Relaxed structures: Fm-3m Ag(111) on Cmc21 Rb2Se3(110)

14 cells of Ag(111) on 2 of Rb2Se3(110), with [2-31] along [001]; the film is strained by +3.2% and +0.9% in the plane and −1.4% along its normal. The learned potential PET-MAD placed the film on the substrate, for up to three pairs of terminations. DFT then relaxed up to 6 Å on each side of the interface, with the rest of the substrate held and the rest of the film rigid, and the same atoms of each slab alone.

The interface (Ag70Rb32Se48), relaxed in r2SCAN+rVV10:
150
Lattice="0 7.8804 0 -13.3412 0 0 0 0 50.4" pbc="T T F"
Se -11.303 0.954 7.27
Se -4.633 0.954 7.27
Rb -7.981 0.151 7.425
Rb -1.31 0.151 7.425
Se -12.53 2.461 8.621
Se -5.859 2.461 8.621
Se -8.213 5.167 9.443
Se -1.543 5.167 9.443
Rb -11.589 6.047 9.374
Rb -4.918 6.047 9.374
Se -13.187 1.2 10.532
Se -6.516 1.2 10.532
Rb -9.803 2.198 10.552
Rb -3.133 2.198 10.552
Se -8.811 6.537 11.31
Se -2.14 6.537 11.31
Se -10.351 5.165 12.533
Se -3.681 5.165 12.533
Rb -6.987 3.94 12.655
Rb -0.316 3.94 12.655
Rb -12.291 0 13.64
Rb -5.621 0 13.64
Se -8.927 1.224 13.762
Se -2.256 1.224 13.762
Se -10.45 2.616 14.969
Se -3.78 2.616 14.969
Rb -9.449 6.161 15.692
Rb -2.779 6.161 15.692
Se -12.732 5.165 15.831
Se -6.061 5.165 15.831
Se -11.116 1.224 16.795
Se -4.445 1.224 16.795
Rb -7.728 2.221 16.934
Rb -1.057 2.221 16.934
Se -6.726 6.556 17.657
Se -0.056 6.556 17.657
Se -8.25 5.165 18.863
Se -1.579 5.165 18.863
Rb -11.556 3.94 18.985
Rb -4.886 3.94 18.985
Rb -10.19 0 19.971
Rb -3.519 0 19.971
Se -6.826 1.224 20.093
Se -0.155 1.224 20.093
Se -8.349 2.616 21.3
Se -1.679 2.616 21.3
Rb -7.348 6.161 22.023
Rb -0.677 6.161 22.023
Se -10.63 5.165 22.162
Se -3.96 5.165 22.162
Se -9.015 1.224 23.126
Se -2.344 1.224 23.126
Rb -12.297 2.221 23.265
Rb -5.627 2.221 23.265
Se -11.296 6.556 23.988
Se -4.625 6.556 23.988
Se -12.819 5.165 25.195
Se -6.149 5.165 25.195
Rb -9.455 3.94 25.316
Rb -2.784 3.94 25.316
Rb -8.089 0 26.302
Rb -1.418 0 26.302
Se -11.395 1.224 26.424
Se -4.724 1.224 26.424
Se -12.938 2.57 27.647
Se -6.266 2.587 27.638
Se -1.984 5.16 28.31
Se -8.66 5.175 28.367
Rb -11.935 6.191 28.353
Rb -5.248 6.198 28.35
Se -6.993 1.131 29.424
Se -0.323 1.065 29.398
Rb -3.619 1.946 29.822
Rb -10.294 2.054 29.896
Se -9.037 6.624 30.206
Se -2.33 6.565 30.179
Rb -0.376 3.992 30.951
Rb -6.977 4.104 30.984
Se -3.669 4.862 31.812
Se -10.615 5.285 31.791
Ag -2.965 0.296 33.84
Ag -5.832 0.844 33.828
Ag -8.659 1.389 33.825
Ag -3.918 3.001 33.834
Ag -4.944 5.964 33.843
Ag -10.595 7.125 33.769
Ag -0.125 7.613 33.836
Ag -11.549 1.959 33.86
Ag -1.04 2.471 33.924
Ag -9.545 4.103 33.881
Ag -12.494 4.768 33.943
Ag -1.984 5.364 33.88
Ag -7.736 6.499 33.885
Ag -6.733 3.601 34.048
Ag -10.28 0.78 36.143
Ag -7.427 0.253 36.185
Ag -13.125 1.361 36.209
Ag -2.662 1.932 36.19
Ag -5.488 2.47 36.23
Ag -8.402 3.051 36.216
Ag -11.235 3.627 36.201
Ag -0.777 4.198 36.186
Ag -3.64 4.742 36.164
Ag -6.484 5.348 36.195
Ag -9.358 5.873 36.156
Ag -12.186 6.461 36.169
Ag -1.714 6.996 36.172
Ag -4.562 7.556 36.156
Ag -11.89 0.223 38.495
Ag -1.408 0.786 38.495
Ag -4.267 1.349 38.495
Ag -7.125 1.911 38.495
Ag -9.984 2.474 38.495
Ag -12.843 3.037 38.495
Ag -2.361 3.6 38.495
Ag -5.22 4.163 38.495
Ag -8.078 4.726 38.495
Ag -10.937 5.289 38.495
Ag -0.455 5.852 38.495
Ag -3.314 6.415 38.495
Ag -6.173 6.978 38.495
Ag -9.031 7.54 38.495
Ag -2.997 0.217 40.816
Ag -5.856 0.78 40.816
Ag -8.715 1.343 40.816
Ag -11.574 1.906 40.816
Ag -1.091 2.469 40.816
Ag -3.95 3.032 40.816
Ag -6.809 3.595 40.816
Ag -9.668 4.158 40.816
Ag -12.527 4.721 40.816
Ag -2.044 5.283 40.816
Ag -4.903 5.846 40.816
Ag -7.762 6.409 40.816
Ag -10.621 6.972 40.816
Ag -0.138 7.535 40.816
Ag -7.444 0.222 43.138
Ag -10.303 0.784 43.138
Ag -13.162 1.347 43.138
Ag -2.68 1.91 43.138
Ag -5.538 2.473 43.138
Ag -8.397 3.036 43.138
Ag -11.256 3.599 43.138
Ag -0.774 4.162 43.138
Ag -3.633 4.725 43.138
Ag -6.491 5.288 43.138
Ag -9.35 5.85 43.138
Ag -12.209 6.413 43.138
Ag -1.727 6.976 43.138
Ag -4.585 7.539 43.138

The strained slab of Fm-3m Ag(111) alone (Ag70), relaxed in r2SCAN+rVV10:
70
Lattice="0 7.8804 0 -13.3412 0 0 0 0 22.4" pbc="T T F"
Ag -2.973 0.27 6.568
Ag -5.832 0.831 6.569
Ag -8.69 1.396 6.568
Ag -11.549 1.957 6.568
Ag -1.065 2.521 6.568
Ag -3.924 3.083 6.568
Ag -6.782 3.648 6.567
Ag -9.643 4.209 6.568
Ag -12.501 4.773 6.567
Ag -2.021 5.335 6.568
Ag -4.878 5.898 6.569
Ag -7.739 6.461 6.569
Ag -10.597 7.024 6.568
Ag -0.115 7.586 6.569
Ag -7.431 0.248 8.884
Ag -10.289 0.81 8.885
Ag -13.149 1.373 8.884
Ag -2.666 1.936 8.884
Ag -5.526 2.499 8.884
Ag -8.384 3.062 8.884
Ag -11.244 3.624 8.884
Ag -0.761 4.188 8.884
Ag -3.621 4.75 8.884
Ag -6.48 5.314 8.884
Ag -9.338 5.875 8.885
Ag -12.197 6.439 8.885
Ag -1.714 7.001 8.885
Ag -4.572 7.565 8.885
Ag -11.894 0.223 11.191
Ag -1.411 0.786 11.191
Ag -4.27 1.349 11.191
Ag -7.129 1.912 11.191
Ag -9.988 2.474 11.191
Ag -12.847 3.037 11.191
Ag -2.364 3.6 11.191
Ag -5.223 4.163 11.191
Ag -8.082 4.726 11.191
Ag -10.941 5.289 11.191
Ag -0.458 5.852 11.191
Ag -3.317 6.415 11.191
Ag -6.176 6.978 11.191
Ag -9.035 7.54 11.191
Ag -3.001 0.218 13.511
Ag -5.859 0.78 13.511
Ag -8.718 1.343 13.511
Ag -11.577 1.906 13.511
Ag -1.095 2.469 13.511
Ag -3.954 3.032 13.511
Ag -6.812 3.595 13.511
Ag -9.671 4.158 13.511
Ag -12.53 4.721 13.511
Ag -2.048 5.284 13.511
Ag -4.907 5.846 13.511
Ag -7.765 6.409 13.511
Ag -10.624 6.972 13.511
Ag -0.142 7.535 13.511
Ag -7.448 0.222 15.833
Ag -10.307 0.784 15.833
Ag -13.165 1.347 15.833
Ag -2.683 1.91 15.833
Ag -5.542 2.473 15.833
Ag -8.401 3.036 15.833
Ag -11.26 3.599 15.833
Ag -0.777 4.162 15.833
Ag -3.636 4.725 15.833
Ag -6.495 5.288 15.833
Ag -9.354 5.851 15.833
Ag -12.213 6.413 15.833
Ag -1.73 6.976 15.833
Ag -4.589 7.539 15.833
